Relaxed crystal structures

BaCa2RhO5 (Immm), relaxed in r2SCAN:
{"group": "Immm", "cell": {"a": 3.774, "b": 5.823, "c": 11.277}, "sites": [["Ba", "2a", 0, 0, 0], ["Ca", "4j", 0.5, 0, 0.2861], ["Rh", "2c", 0.5, 0.5, 0], ["O", "2d", 0.5, 0, 0.5], ["O", "8l", 0, 0.2344, 0.3648]]}

KBaRuO4 (I4mm), relaxed in r2SCAN:
{"group": "I4mm", "cell": {"a": 3.936, "c": 13.32}, "sites": [["Ba", "2a", 0, 0, 0.355], ["K", "2a", 0, 0, 0.6526], ["Ru", "2a", 0, 0, 0.0106], ["O", "4b", 0, 0.5, 1.0027], ["O", "2a", 0, 0, 0.1522], ["O", "2a", 0, 0, 0.8602]]}

KBaOsO4 (I4mm), relaxed in r2SCAN:
{"group": "I4mm", "cell": {"a": 3.925, "c": 13.407}, "sites": [["Ba", "2a", 0, 0, 0.355], ["K", "2a", 0, 0, 0.6577], ["Os", "2a", 0, 0, 0.0139], ["O", "4b", 0, 0.5, 1.0077], ["O", "2a", 0, 0, 0.1571], ["O", "2a", 0, 0, 0.8632]]}

BaRuOsO6 (P2/m), relaxed in r2SCAN:
{"group": "P2/m", "cell": {"a": 5.287, "b": 9.142, "c": 5.619, "beta": 90.03}, "sites": [["Ba", "1a", 0, 0, 0], ["Ba", "1e", 0.5, 0.5, 0], ["Ru", "2k", 0, 0.3351, 0.5], ["Os", "2l", 0.5, 0.1684, 0.5], ["O", "2m", 0.384, 0, 0.3143], ["O", "2n", 0.8844, 0.5, 0.31], ["O", "4o", 0.8063, 0.1921, 0.3131], ["O", "4o", 0.3089, 0.6919, 0.3133]]}

BaOs2O6 (Cmmm), relaxed in r2SCAN:
{"group": "Cmmm", "cell": {"a": 10.969, "b": 5.916, "c": 3.852}, "sites": [["Ba", "2c", 0.5, 0, 0.5], ["Os", "4g", 0.1422, 0, 0], ["O", "4i", 0, 0.2095, 0], ["O", "4e", 0.25, 0.25, 0], ["O", "4h", 0.1397, 0, 0.5]]}

BaOs2O6 (P-31m), relaxed in HSE06:
{"group": "P-31m", "cell": {"a": 5.281, "c": 5.66}, "sites": [["Ba", "1a", 0, 0, 0], ["Os", "2d", "1/3", "2/3", 0.5], ["O", "6k", 0.3813, 0, 0.3151]]}

BaOs2O6 (C2/m), relaxed in r2SCAN:
{"group": "C2/m", "cell": {"a": 5.173, "b": 8.508, "c": 6.02, "beta": 86.84}, "sites": [["Ba", "2a", 0, 0, 0], ["Os", "4h", 0, 0.3514, 0.5], ["O", "4i", 0.3952, 0, 0.2724], ["O", "8j", 0.3292, 0.316, 0.3335]]}

BaOs2O6 (P63/mcm), relaxed in r2SCAN:
{"group": "P6_3/mcm", "cell": {"a": 5.31, "c": 11.213}, "sites": [["Ba", "2a", 0, 0, 0.25], ["Os", "4d", "1/3", "2/3", 0], ["O", "12k", 0.3825, 0, 0.0934]]}
